Relaxed structures: P63/mmc Cd(0001) on I41/amd BaCu2O2(100)

8 cells of Cd(0001) on 1 of BaCu2O2(100), with [11-20] along [010]; the film is strained by −2.9% and −4.5% in the plane and +7.2% along its normal. The learned potential PET-MAD placed the film on the substrate, for up to three pairs of terminations. DFT then relaxed up to 6 Å on each side of the interface, with the rest of the substrate held and the rest of the film rigid, and the same atoms of each slab alone.

The interface (14 Ba, 40 Cd, 28 Cu and 28 O atoms), relaxed in r2SCAN+rVV10:
110
Lattice="5.6927 0 0 0 10.027 0 0 0 46.08" pbc="T T F"
Cu 0.001 0.517 6.817
Ba 2.846 2.363 7.185
O 5.691 2.365 7.198
Ba 0.003 5.028 7.199
Cu 1.424 8.655 7.215
Cu 4.264 8.655 7.218
O 2.842 4.833 7.359
O 5.691 7.541 7.358
O 2.844 9.768 7.395
Cu 2.846 6.012 8.718
Cu 5.692 1.603 8.936
O 2.845 2.545 10.039
Cu 1.413 3.698 10.035
Cu 4.274 3.699 10.035
O 5.691 4.87 10.049
O 2.847 7.3 10.041
O 5.69 0.151 10.117
Ba 0 7.489 10.085
Ba 2.847 9.96 10.097
Cu 0 1.253 11.539
Cu 2.846 6.267 11.539
O 0 2.403 12.962
Ba 2.846 2.507 12.962
Ba 0 5.013 12.962
O 2.846 5.117 12.962
O 0 7.624 12.962
Cu 1.423 8.774 12.962
Cu 4.269 8.774 12.962
O 2.846 9.923 12.962
Cu 0 1.253 14.385
Cu 2.846 6.267 14.385
Ba 2.846 0 15.809
O 0 0.104 15.809
O 2.846 2.61 15.809
Cu 1.423 3.76 15.809
Cu 4.269 3.76 15.809
O 0 4.91 15.809
O 2.846 7.417 15.809
Ba 0 7.52 15.809
Cu 0 1.253 17.232
Cu 2.846 6.267 17.232
O 0 2.403 18.655
Ba 2.846 2.507 18.655
Ba 0 5.013 18.655
O 2.846 5.117 18.655
O 0 7.624 18.655
Cu 1.423 8.774 18.655
Cu 4.269 8.774 18.655
O 2.846 9.923 18.655
Cu 0 1.224 20.043
Cu 2.845 6.182 20.143
O 2.845 2.586 21.416
O 0.001 0.067 21.451
Cu 1.424 3.746 21.468
Cu 4.268 3.742 21.47
O 5.691 4.878 21.53
Ba 5.691 7.482 21.509
Ba 2.846 9.932 21.485
O 2.844 7.293 21.596
Cu 5.688 1.261 22.822
Cu 2.841 6.172 23.049
Ba 2.83 2.517 24.131
O 5.684 2.477 24.16
O 0.009 7.688 24.211
O 2.854 9.941 24.329
Ba 5.679 5.119 24.391
Cu 1.403 8.824 24.44
Cu 4.313 8.834 24.44
O 2.841 5.043 24.476
Cu 5.66 1.402 25.697
Cd 2.847 0.083 26.78
Cd 2.836 5.091 26.779
Cd 1.4 7.584 27.191
Cd 4.246 7.579 27.31
Cd 1.421 2.604 27.632
Cd 4.235 2.605 27.636
Cd 0.004 9.995 27.803
Cd 5.688 5.121 27.886
Cd 2.784 6.594 29.979
Cd 2.797 1.583 30.221
Cd 4.204 9.103 30.308
Cd 1.389 9.102 30.424
Cd 5.642 1.61 30.456
Cd 1.389 4.12 30.502
Cd 4.205 4.123 30.464
Cd 5.635 6.641 30.579
Cd 1.374 2.453 33.32
Cd 4.22 2.453 33.32
Cd 2.797 4.96 33.32
Cd 5.643 4.96 33.32
Cd 1.374 7.467 33.32
Cd 4.22 7.467 33.32
Cd 2.797 9.973 33.32
Cd 5.643 9.973 33.32
Cd 2.798 1.612 36.289
Cd 5.644 1.612 36.289
Cd 1.375 4.119 36.289
Cd 4.221 4.119 36.289
Cd 2.798 6.626 36.289
Cd 5.644 6.626 36.289
Cd 1.375 9.133 36.289
Cd 4.221 9.133 36.289
Cd 1.375 2.452 39.259
Cd 4.221 2.452 39.259
Cd 2.798 4.959 39.259
Cd 5.644 4.959 39.259
Cd 1.375 7.465 39.259
Cd 4.221 7.465 39.259
Cd 2.798 9.972 39.259
Cd 5.644 9.972 39.259

The slab of I41/amd BaCu2O2(100) alone (14 Ba, 28 Cu and 28 O atoms), relaxed in r2SCAN+rVV10:
70
Lattice="5.6927 0 0 0 10.027 0 0 0 32" pbc="T T F"
Cu 0.001 0.517 7.035
Ba 2.846 2.363 7.404
O 5.691 2.365 7.416
Ba 0.003 5.028 7.418
Cu 1.424 8.655 7.433
Cu 4.264 8.655 7.437
O 2.842 4.833 7.578
O 5.691 7.541 7.577
O 2.844 9.768 7.614
Cu 2.846 6.012 8.936
Cu 5.692 1.603 9.155
O 5.69 0.151 10.336
O 2.845 2.545 10.258
Cu 1.413 3.698 10.254
Cu 4.274 3.699 10.254
O 5.691 4.87 10.268
O 2.847 7.3 10.26
Ba 0 7.489 10.303
Ba 2.847 9.96 10.315
Cu 0 1.253 11.758
Cu 2.846 6.267 11.758
O 0 2.403 13.181
Ba 2.846 2.507 13.181
Ba 0 5.013 13.181
O 2.846 5.117 13.181
O 0 7.624 13.181
Cu 1.423 8.774 13.181
Cu 4.269 8.774 13.181
O 2.846 9.923 13.181
Cu 0 1.253 14.604
Cu 2.846 6.267 14.604
Ba 2.846 0 16.027
O 0 0.104 16.027
O 2.846 2.61 16.027
Cu 1.423 3.76 16.027
Cu 4.269 3.76 16.027
O 0 4.91 16.027
O 2.846 7.417 16.027
Ba 0 7.52 16.027
Cu 0 1.253 17.451
Cu 2.846 6.267 17.451
O 0 2.403 18.874
Ba 2.846 2.507 18.874
Ba 0 5.013 18.874
O 2.846 5.117 18.874
O 0 7.624 18.874
Cu 1.423 8.774 18.874
Cu 4.269 8.774 18.874
O 2.846 9.923 18.874
Cu 0 1.215 20.242
Cu 2.847 6.2 20.343
O 0.001 0.124 21.683
Ba 0 7.484 21.722
Ba 2.847 9.938 21.704
O 2.848 2.528 21.787
Cu 1.419 3.681 21.793
Cu 4.277 3.68 21.793
O 0.001 4.848 21.774
O 2.849 7.275 21.815
Cu 0.001 1.605 22.839
Cu 2.845 6 23.149
O 2.837 4.792 24.487
O 5.69 7.519 24.505
O 2.844 9.718 24.459
O 0 2.337 24.609
Ba 2.848 2.324 24.61
Ba 0.005 4.988 24.585
Cu 1.413 8.628 24.613
Cu 4.276 8.63 24.613
Cu 0.001 0.499 24.932

The strained slab of P63/mmc Cd(0001) alone (40 Cd atoms), relaxed in r2SCAN+rVV10:
40
Lattice="5.6927 0 0 0 10.027 0 0 0 25.6" pbc="T T F"
Cd 1.322 2.39 6.946
Cd 5.591 4.897 6.935
Cd 4.168 7.404 6.947
Cd 2.745 9.911 6.922
Cd 4.168 2.391 7.025
Cd 2.744 4.898 7.031
Cd 1.321 7.405 7.024
Cd 5.591 9.911 7.03
Cd 2.757 1.566 9.897
Cd 5.607 1.569 9.925
Cd 1.334 4.074 9.907
Cd 4.184 4.076 9.923
Cd 2.761 6.583 9.932
Cd 5.604 6.58 9.895
Cd 1.337 9.09 9.928
Cd 4.179 9.087 9.898
Cd 1.359 2.401 12.859
Cd 4.206 2.401 12.859
Cd 2.782 4.908 12.859
Cd 5.629 4.908 12.859
Cd 1.359 7.415 12.859
Cd 4.206 7.415 12.859
Cd 2.782 9.922 12.859
Cd 5.629 9.922 12.859
Cd 2.784 1.561 15.828
Cd 5.63 1.561 15.828
Cd 1.36 4.067 15.828
Cd 4.207 4.067 15.828
Cd 2.784 6.574 15.828
Cd 5.63 6.574 15.828
Cd 1.36 9.081 15.828
Cd 4.207 9.081 15.828
Cd 1.361 2.4 18.798
Cd 4.207 2.4 18.798
Cd 2.784 4.907 18.798
Cd 5.63 4.907 18.798
Cd 1.361 7.414 18.798
Cd 4.207 7.414 18.798
Cd 2.784 9.92 18.798
Cd 5.63 9.92 18.798
